Relaxed surfaces of ZnCu5Se4 (P-4)

Miller indices refer to the conventional cell with roughly a = 6.5 Å, c = 4.2 Å. A slab's termination, or an adsorbate's site, needn't be the most stable one. Unless it was free, the lattice is the bulk crystal's, which may come from another functional.

A (001) slab with H added as an adsorbate (10 Cu, 1 H, 8 Se and 2 Zn atoms), relaxed in r2SCAN with the first 10 atoms held:
21
Lattice="6.4573 0 0 0 6.4573 0 0 0 20.6616" pbc="T T F"
Se 1.406 1.765 5.668
Se 5.051 4.692 5.668
Cu 5.563 2.436 6.366
Cu 0.894 4.021 6.366
Zn 0 0 6.816
Cu 3.229 3.229 6.944
Cu 2.213 1.016 7.849
Cu 4.244 5.442 7.849
Se 4.591 1.384 8.192
Se 1.867 5.073 8.192
Cu 3.337 3.268 9.515
Cu 5.811 2.611 9.798
Se 1.526 1.739 10.138
Se 5.173 4.878 10.084
Cu 1.138 4.222 10.502
Cu 3.363 4.804 11.489
Zn 6.452 0.191 11.618
Cu 2.656 0.671 12.019
Se 4.746 1.578 12.702
Se 1.497 5.143 12.788
H 4.896 0.823 13.96

A (001) slab with H added as an adsorbate (10 Cu, 1 H, 8 Se and 2 Zn atoms), relaxed in r2SCAN with the first 10 atoms held:
21
Lattice="6.4573 0 0 0 6.4573 0 0 0 20.6616" pbc="T T F"
Se 1.406 1.765 5.668
Se 5.051 4.692 5.668
Cu 5.563 2.436 6.366
Cu 0.894 4.021 6.366
Zn 0 0 6.816
Cu 3.229 3.229 6.944
Cu 2.213 1.016 7.849
Cu 4.244 5.442 7.849
Se 4.591 1.384 8.192
Se 1.867 5.073 8.192
Cu 0.692 3.946 9.889
Se 4.885 4.595 10.013
Se 1.472 1.735 10.087
Cu 5.401 2.138 10.395
Cu 2.869 4.355 11.186
Cu 3.219 1.913 11.534
Cu 4.508 6.245 11.535
Zn 0.417 0.32 11.753
Se 5.013 1.555 12.924
Se 1.475 4.945 12.948
H 2.486 5.832 13.561

A (001) slab (10 Cu, 8 Se and 2 Zn atoms), relaxed in r2SCAN with the first 10 atoms held:
20
Lattice="6.4573 0 0 0 6.4573 0 0 0 20.6616" pbc="T T F"
Se 1.406 1.765 5.668
Se 5.051 4.692 5.668
Cu 5.563 2.436 6.366
Cu 0.894 4.021 6.366
Zn 0 0 6.816
Cu 3.229 3.229 6.944
Cu 2.213 1.016 7.849
Cu 4.244 5.442 7.849
Se 4.591 1.384 8.192
Se 1.867 5.073 8.192
Cu 3.25 3.116 9.518
Se 5.157 4.691 9.985
Se 1.38 1.695 10.07
Cu 5.505 2.264 10.356
Cu 1.076 4.102 10.439
Cu 3.358 4.749 11.424
Zn 6.128 6.342 11.779
Cu 2.512 0.579 11.852
Se 4.591 1.521 12.431
Se 1.455 5.035 12.704

A (001) slab with CO added as an adsorbate (1 C, 10 Cu, 1 O, 8 Se and 2 Zn atoms), relaxed in r2SCAN with the first 10 atoms held:
22
Lattice="6.4573 0 0 0 6.4573 0 0 0 20.6616" pbc="T T F"
Se 1.406 1.765 5.668
Se 5.051 4.692 5.668
Cu 5.563 2.436 6.366
Cu 0.894 4.021 6.366
Zn 0 0 6.816
Cu 3.229 3.229 6.944
Cu 2.213 1.016 7.849
Cu 4.244 5.442 7.849
Se 4.591 1.384 8.192
Se 1.867 5.073 8.192
Se 1.417 1.847 9.969
Se 4.969 4.683 10.073
Cu 5.477 2.302 10.256
Cu 0.938 4.212 10.258
Cu 3.199 3.177 11.199
Zn 6.452 0.053 11.298
Cu 2.612 0.714 11.69
Cu 4.179 5.37 12.33
Se 4.723 1.492 12.444
Se 1.7 5.043 12.416
C 4.867 4.725 13.905
O 5.212 4.388 14.93

A (001) slab (10 Cu, 8 Se and 2 Zn atoms), relaxed in r2SCAN with the first 10 atoms held:
20
Lattice="6.4573 0 0 0 6.4573 0 0 0 20.6616" pbc="T T F"
Se 1.406 1.765 5.668
Se 5.051 4.692 5.668
Cu 5.563 2.436 6.366
Cu 0.894 4.021 6.366
Zn 0 0 6.816
Cu 3.229 3.229 6.944
Cu 2.213 1.016 7.849
Cu 4.244 5.442 7.849
Se 4.591 1.384 8.192
Se 1.867 5.073 8.192
Se 1.389 1.858 9.972
Se 5.082 4.582 9.959
Cu 5.442 2.205 10.316
Cu 1.023 4.24 10.312
Cu 3.231 3.223 11.221
Zn 0.005 6.439 11.336
Cu 2.445 0.878 11.79
Cu 4.028 5.546 11.792
Se 4.703 1.388 12.49
Se 1.775 5.036 12.494
